Relaxed structures from a DFT study of P on N's site next to a vacancy of Ga in GaN (P63mc)

They can include metastable forms and reference structures, such as a clean host or a free molecule. Learned potentials proposed many of the starting structures, and made any amorphous part.

A periodic cell (Ga77N77P, charge -3), relaxed in HSE06:
155
Lattice="11.1469 -2.7582 5.178 -1.5924 -8.2745 10.356 6.3697 -5.5163 -10.356" pbc="T T T"
N 7.961 -6.437 -8.408
Ga 6.361 -7.358 -7.783
N 6.361 -7.363 -5.846
N 9.569 -7.364 -5.843
N 12.735 -7.337 -5.8
N 4.792 -4.602 -5.829
Ga 6.37 -9.195 -5.19
Ga 7.964 -6.461 -5.216
Ga 4.774 -6.44 -5.191
Ga 11.141 -6.427 -5.176
N 6.374 -9.213 -3.26
N 9.551 -9.215 -3.251
N 7.963 -6.491 -3.317
N 4.77 -6.425 -3.258
N 6.364 -3.681 -3.263
N 12.724 -9.186 -3.213
N 15.92 -9.193 -3.225
N 11.151 -6.421 -3.246
N 3.192 -3.674 -3.223
Ga 4.795 -10.097 -2.574
Ga 7.962 -10.105 -2.592
Ga 11.132 -10.106 -2.567
Ga 14.319 -10.125 -2.61
Ga 6.379 -7.357 -2.566
Ga 9.544 -7.358 -2.557
Ga 15.919 -7.357 -2.593
Ga 12.719 -7.347 -2.567
Ga 4.788 -4.604 -2.583
Ga 7.967 -4.647 -2.631
N 14.331 -10.124 -0.651
N 6.152 -7.483 -0.734
N 9.777 -7.489 -0.726
N 6.369 -12.876 -0.633
N 4.76 -10.157 -0.63
N 11.169 -10.168 -0.625
N 7.962 -10.124 -0.643
N 3.133 -7.348 -0.634
N 12.795 -7.349 -0.625
N 4.714 -4.586 -0.64
N 11.224 -4.584 -0.633
N 3.176 -1.837 -0.632
P 7.969 -5.145 -0.439
Ga 4.771 -11.959 0.005
Ga 11.163 -11.976 -0.003
Ga 14.333 -11.956 -0.004
Ga 7.961 -11.939 -0.006
Ga 3.201 -9.182 -0.014
Ga 6.372 -9.16 -0.018
Ga 9.559 -9.169 -0.014
Ga 12.731 -9.191 -0.014
Ga 4.803 -6.445 -0.021
Ga 11.125 -6.446 -0.015
Ga 14.355 -6.437 0.003
Ga 3.158 -3.686 -0.005
Ga 6.336 -3.69 0.034
Ga 9.597 -3.689 0.039
Ga 1.588 -0.921 -0.003
N 9.55 -14.699 1.95
N 7.962 -11.947 1.948
N 3.186 -9.192 1.949
N 6.364 -9.201 1.948
N 12.741 -9.196 1.948
N 3.172 -3.68 1.95
N 4.776 -11.958 1.956
N 11.155 -11.96 1.953
N 14.338 -11.949 1.952
N 9.56 -9.204 1.952
N 1.582 -6.437 1.953
N 4.763 -6.431 1.951
N 11.157 -6.43 1.955
N 6.333 -3.641 2.009
N 9.59 -3.644 2.015
N 7.958 -6.434 2.282
Ga 6.373 -12.869 2.579
Ga 9.555 -12.863 2.58
Ga 12.749 -12.869 2.591
Ga 4.786 -10.108 2.578
Ga 7.961 -10.093 2.576
Ga 11.145 -10.11 2.579
Ga 14.347 -10.102 2.598
Ga 12.735 -7.353 2.577
Ga 3.19 -7.349 2.581
Ga 6.383 -7.341 2.568
Ga 9.534 -7.342 2.564
Ga 1.586 -4.6 2.585
Ga 4.774 -4.603 2.596
Ga 7.959 -4.604 2.567
Ga 11.151 -4.603 2.599
Ga 3.19 -1.844 2.574
Ga 6.365 -1.827 2.607
N 6.379 -12.879 4.522
N 9.559 -12.868 4.525
N 12.74 -12.871 4.544
N 1.627 -10.109 4.544
N 4.783 -10.121 4.533
N 7.956 -10.112 4.534
N 11.131 -10.124 4.539
N 3.18 -7.355 4.543
N 12.718 -7.356 4.537
N 1.594 -4.599 4.53
N 14.325 -15.626 4.561
N 6.323 -7.383 4.574
N 9.581 -7.381 4.572
N 4.773 -4.602 4.552
N 7.951 -4.554 4.576
N 11.146 -4.6 4.558
Ga 7.952 -6.438 5.071
Ga 12.736 -14.704 5.189
Ga 4.784 -11.96 5.16
Ga 7.968 -11.95 5.16
Ga 11.149 -11.954 5.177
Ga 3.206 -9.193 5.18
Ga 6.367 -9.2 5.186
Ga 9.548 -9.199 5.182
Ga 12.719 -9.196 5.172
Ga 1.598 -6.431 5.181
Ga 4.774 -6.439 5.192
Ga 11.135 -6.445 5.179
Ga 3.185 -3.68 5.177
Ga 6.362 -3.667 5.187
Ga 9.542 -3.677 5.176
N 12.736 -14.708 7.138
N 7.977 -11.955 7.093
N 11.154 -11.951 7.13
N 3.197 -9.198 7.136
N 6.373 -9.214 7.144
N 9.549 -9.208 7.14
N 1.597 -6.443 7.133
N 4.775 -6.439 7.146
N 7.955 -6.441 7.094
N 11.144 -6.439 7.133
Ga 9.537 -7.357 7.744
Ga 9.55 -12.874 7.779
Ga 12.745 -12.869 7.768
Ga 1.601 -10.117 7.77
Ga 4.786 -10.142 7.779
Ga 7.961 -10.142 7.782
Ga 11.144 -10.117 7.773
Ga 0.001 -7.353 7.769
Ga 3.189 -7.359 7.774
Ga 6.378 -7.363 7.754
N 4.759 -10.104 9.728
N 7.991 -10.107 9.732
N 11.16 -10.108 9.727
N 3.18 -7.359 9.725
N 6.384 -7.384 9.717
N 9.556 -7.353 9.703
Ga 11.181 -11.953 10.363
Ga 3.179 -9.194 10.356
Ga 6.377 -9.226 10.358
Ga 9.564 -9.184 10.36
N 11.162 -11.95 12.32
N 6.373 -9.192 12.317
N 9.562 -9.183 12.313
Ga 7.972 -10.102 12.965

A periodic cell (Ga77N77P, charge -3), relaxed in DD-r2SCAN (18.4% exact exchange):
155
Lattice="11.0986 -2.7462 5.1569 -1.5855 -8.2385 10.3138 6.342 -5.4924 -10.3138" pbc="T T T"
N 7.926 -6.407 -8.372
Ga 6.333 -7.325 -7.75
N 6.333 -7.329 -5.821
N 9.527 -7.33 -5.819
N 12.68 -7.303 -5.775
N 4.771 -4.58 -5.804
Ga 6.342 -9.153 -5.168
Ga 4.753 -6.41 -5.168
Ga 7.929 -6.431 -5.194
Ga 11.092 -6.397 -5.152
N 7.929 -6.461 -3.304
N 6.347 -9.171 -3.246
N 9.509 -9.173 -3.236
N 15.85 -9.152 -3.211
N 12.668 -9.144 -3.198
N 4.75 -6.395 -3.244
N 11.102 -6.391 -3.231
N 3.178 -3.656 -3.209
N 6.336 -3.663 -3.249
Ga 4.774 -10.051 -2.561
Ga 7.927 -10.059 -2.58
Ga 11.083 -10.061 -2.555
Ga 14.256 -10.079 -2.598
Ga 6.352 -7.323 -2.554
Ga 12.663 -7.313 -2.555
Ga 15.849 -7.324 -2.581
Ga 4.767 -4.582 -2.571
Ga 7.932 -4.624 -2.621
Ga 9.501 -7.325 -2.545
N 6.122 -7.452 -0.731
N 9.738 -7.458 -0.722
N 6.34 -12.819 -0.629
N 4.739 -10.112 -0.626
N 7.927 -10.079 -0.639
N 11.12 -10.123 -0.621
N 14.269 -10.078 -0.647
N 3.12 -7.314 -0.63
N 12.739 -7.315 -0.621
N 4.692 -4.563 -0.635
N 11.176 -4.562 -0.629
N 3.162 -1.827 -0.628
P 7.934 -5.105 -0.441
Ga 4.751 -11.906 0.007
Ga 7.927 -11.886 -0.004
Ga 11.114 -11.923 -0.001
Ga 14.271 -11.902 -0.002
Ga 3.187 -9.14 -0.012
Ga 6.346 -9.12 -0.014
Ga 9.516 -9.129 -0.011
Ga 12.675 -9.149 -0.012
Ga 4.783 -6.414 -0.018
Ga 11.076 -6.416 -0.012
Ga 14.292 -6.407 0.005
Ga 3.144 -3.668 -0.003
Ga 6.305 -3.67 0.038
Ga 9.559 -3.669 0.042
Ga 1.58 -0.915 -0.001
N 9.509 -14.633 1.943
N 4.754 -11.904 1.95
N 7.927 -11.894 1.941
N 11.107 -11.907 1.947
N 14.276 -11.895 1.945
N 3.172 -9.151 1.942
N 6.336 -9.16 1.942
N 9.519 -9.164 1.946
N 12.686 -9.154 1.941
N 1.575 -6.407 1.947
N 4.741 -6.4 1.945
N 11.109 -6.4 1.948
N 3.158 -3.662 1.943
N 6.304 -3.623 2.003
N 9.549 -3.625 2.009
N 7.923 -6.405 2.276
Ga 6.345 -12.812 2.57
Ga 9.514 -12.806 2.571
Ga 12.694 -12.811 2.583
Ga 4.764 -10.062 2.569
Ga 11.097 -10.065 2.571
Ga 14.284 -10.056 2.589
Ga 7.926 -10.048 2.568
Ga 3.175 -7.316 2.572
Ga 6.355 -7.309 2.558
Ga 9.493 -7.309 2.554
Ga 12.679 -7.32 2.568
Ga 1.579 -4.578 2.576
Ga 4.753 -4.581 2.588
Ga 7.924 -4.582 2.559
Ga 11.102 -4.582 2.59
Ga 3.176 -1.834 2.566
Ga 6.337 -1.816 2.599
N 14.262 -15.556 4.545
N 6.351 -12.821 4.505
N 9.517 -12.81 4.508
N 12.685 -12.813 4.528
N 1.62 -10.063 4.527
N 4.761 -10.075 4.516
N 7.922 -10.067 4.517
N 11.083 -10.078 4.522
N 3.166 -7.321 4.525
N 12.662 -7.322 4.52
N 1.587 -4.577 4.513
N 4.752 -4.58 4.535
N 11.097 -4.578 4.541
N 6.295 -7.35 4.557
N 9.539 -7.348 4.554
N 7.915 -4.532 4.559
Ga 4.762 -11.906 5.14
Ga 7.933 -11.896 5.141
Ga 7.917 -6.408 5.051
Ga 12.681 -14.638 5.17
Ga 11.1 -11.9 5.158
Ga 3.192 -9.151 5.161
Ga 6.339 -9.159 5.167
Ga 9.507 -9.158 5.163
Ga 12.663 -9.154 5.153
Ga 1.591 -6.401 5.162
Ga 4.753 -6.409 5.173
Ga 11.086 -6.415 5.159
Ga 3.171 -3.662 5.157
Ga 9.5 -3.659 5.156
Ga 6.334 -3.649 5.168
N 12.68 -14.642 7.11
N 7.943 -11.901 7.065
N 11.105 -11.897 7.102
N 3.183 -9.156 7.108
N 6.345 -9.172 7.117
N 9.508 -9.166 7.113
N 1.59 -6.413 7.106
N 4.754 -6.41 7.118
N 7.92 -6.411 7.066
N 11.095 -6.41 7.105
Ga 9.509 -12.816 7.75
Ga 12.69 -12.811 7.739
Ga 1.594 -10.071 7.741
Ga 4.765 -10.096 7.749
Ga 11.095 -10.071 7.743
Ga 0.001 -7.318 7.739
Ga 3.175 -7.324 7.744
Ga 6.35 -7.329 7.725
Ga 9.495 -7.323 7.714
Ga 7.926 -10.096 7.752
N 4.737 -10.057 9.69
N 7.957 -10.059 9.694
N 11.111 -10.061 9.689
N 3.166 -7.325 9.686
N 6.356 -7.35 9.679
N 9.515 -7.318 9.665
Ga 11.133 -11.899 10.323
Ga 3.164 -9.151 10.316
Ga 6.349 -9.184 10.317
Ga 9.523 -9.141 10.32
N 11.113 -11.896 12.271
N 6.345 -9.15 12.268
N 9.521 -9.141 12.265
Ga 7.938 -10.055 12.915

A periodic cell (Ga77N77P, charge -3), relaxed in r2SCAN:
155
Lattice="11.1433 -2.7573 5.1844 -1.5919 -8.2718 10.3687 6.3676 -5.5145 -10.3687" pbc="T T T"
N 7.958 -6.433 -8.418
Ga 6.359 -7.354 -7.789
N 6.359 -7.358 -5.852
N 9.566 -7.36 -5.849
N 12.731 -7.334 -5.806
N 4.79 -4.598 -5.836
Ga 6.368 -9.19 -5.193
Ga 7.961 -6.457 -5.219
Ga 4.772 -6.436 -5.194
Ga 11.137 -6.423 -5.179
N 6.372 -9.208 -3.262
N 9.548 -9.209 -3.253
N 7.961 -6.486 -3.32
N 4.769 -6.422 -3.26
N 6.361 -3.678 -3.267
N 12.72 -9.182 -3.216
N 15.914 -9.189 -3.228
N 11.146 -6.417 -3.248
N 3.19 -3.671 -3.227
Ga 4.793 -10.093 -2.574
Ga 7.96 -10.1 -2.592
Ga 11.128 -10.102 -2.568
Ga 14.314 -10.119 -2.608
Ga 6.377 -7.353 -2.566
Ga 9.54 -7.354 -2.557
Ga 15.914 -7.353 -2.593
Ga 12.715 -7.343 -2.568
Ga 4.786 -4.599 -2.584
Ga 7.964 -4.642 -2.628
N 14.326 -10.118 -0.65
N 6.156 -7.476 -0.732
N 9.767 -7.481 -0.724
N 6.366 -12.87 -0.633
N 4.759 -10.151 -0.63
N 11.164 -10.162 -0.625
N 7.959 -10.118 -0.644
N 3.133 -7.343 -0.634
N 12.789 -7.345 -0.626
N 4.712 -4.582 -0.64
N 11.22 -4.581 -0.633
N 3.175 -1.835 -0.633
P 7.966 -5.134 -0.442
Ga 4.769 -11.953 0.007
Ga 11.158 -11.97 0
Ga 14.329 -11.951 -0.001
Ga 7.958 -11.933 -0.003
Ga 3.199 -9.178 -0.011
Ga 6.372 -9.154 -0.014
Ga 9.553 -9.163 -0.011
Ga 12.726 -9.186 -0.01
Ga 4.802 -6.441 -0.018
Ga 11.12 -6.442 -0.012
Ga 14.349 -6.433 0.006
Ga 3.157 -3.683 -0.003
Ga 6.335 -3.688 0.037
Ga 9.592 -3.687 0.041
Ga 1.587 -0.919 0
N 9.547 -14.693 1.953
N 4.774 -11.952 1.959
N 11.151 -11.954 1.956
N 7.959 -11.941 1.95
N 14.334 -11.943 1.955
N 3.186 -9.187 1.951
N 6.362 -9.195 1.95
N 9.557 -9.199 1.954
N 12.737 -9.191 1.95
N 1.582 -6.433 1.956
N 4.762 -6.427 1.953
N 11.152 -6.426 1.957
N 3.171 -3.677 1.952
N 6.331 -3.639 2.012
N 9.586 -3.641 2.018
N 7.955 -6.43 2.263
Ga 6.371 -12.863 2.585
Ga 9.552 -12.857 2.586
Ga 12.745 -12.864 2.597
Ga 4.784 -10.102 2.584
Ga 7.958 -10.088 2.582
Ga 11.14 -10.104 2.585
Ga 14.341 -10.097 2.604
Ga 3.189 -7.345 2.586
Ga 6.383 -7.336 2.571
Ga 9.528 -7.337 2.567
Ga 12.729 -7.349 2.583
Ga 1.586 -4.596 2.591
Ga 4.773 -4.599 2.602
Ga 7.956 -4.603 2.575
Ga 11.146 -4.6 2.604
Ga 3.188 -1.842 2.581
Ga 6.363 -1.825 2.613
N 6.377 -12.872 4.528
N 9.556 -12.862 4.531
N 1.626 -10.104 4.549
N 4.781 -10.115 4.538
N 7.954 -10.107 4.54
N 11.127 -10.118 4.544
N 3.18 -7.35 4.548
N 12.713 -7.352 4.543
N 1.594 -4.596 4.536
N 14.32 -15.62 4.568
N 12.736 -12.865 4.55
N 6.323 -7.377 4.578
N 9.575 -7.376 4.575
N 4.772 -4.599 4.558
N 7.948 -4.554 4.581
N 11.142 -4.597 4.564
Ga 7.949 -6.434 5.089
Ga 12.732 -14.698 5.198
Ga 4.782 -11.954 5.169
Ga 7.965 -11.944 5.169
Ga 11.145 -11.948 5.186
Ga 3.205 -9.188 5.189
Ga 6.364 -9.195 5.195
Ga 9.545 -9.194 5.191
Ga 12.714 -9.191 5.181
Ga 1.598 -6.427 5.19
Ga 4.773 -6.436 5.201
Ga 11.13 -6.441 5.188
Ga 3.185 -3.677 5.186
Ga 6.36 -3.665 5.196
Ga 9.538 -3.675 5.185
N 12.731 -14.701 7.147
N 7.975 -11.949 7.102
N 11.15 -11.945 7.139
N 3.196 -9.194 7.144
N 9.546 -9.203 7.149
N 1.596 -6.439 7.142
N 7.952 -6.437 7.106
N 11.139 -6.436 7.142
N 6.371 -9.209 7.153
N 4.774 -6.436 7.155
Ga 9.548 -12.868 7.791
Ga 12.741 -12.863 7.78
Ga 1.6 -10.112 7.782
Ga 4.784 -10.136 7.791
Ga 7.959 -10.137 7.794
Ga 11.14 -10.111 7.785
Ga 3.188 -7.354 7.786
Ga 6.375 -7.36 7.769
Ga 9.534 -7.353 7.759
Ga 0.001 -7.348 7.781
N 4.757 -10.099 9.741
N 7.989 -10.101 9.744
N 11.156 -10.102 9.739
N 3.178 -7.354 9.737
N 6.381 -7.38 9.731
N 9.553 -7.348 9.717
Ga 11.177 -11.947 10.378
Ga 3.178 -9.189 10.371
Ga 6.375 -9.222 10.373
Ga 9.561 -9.179 10.376
N 11.157 -11.944 12.335
N 6.371 -9.188 12.333
N 9.559 -9.178 12.329
Ga 7.969 -10.097 12.984
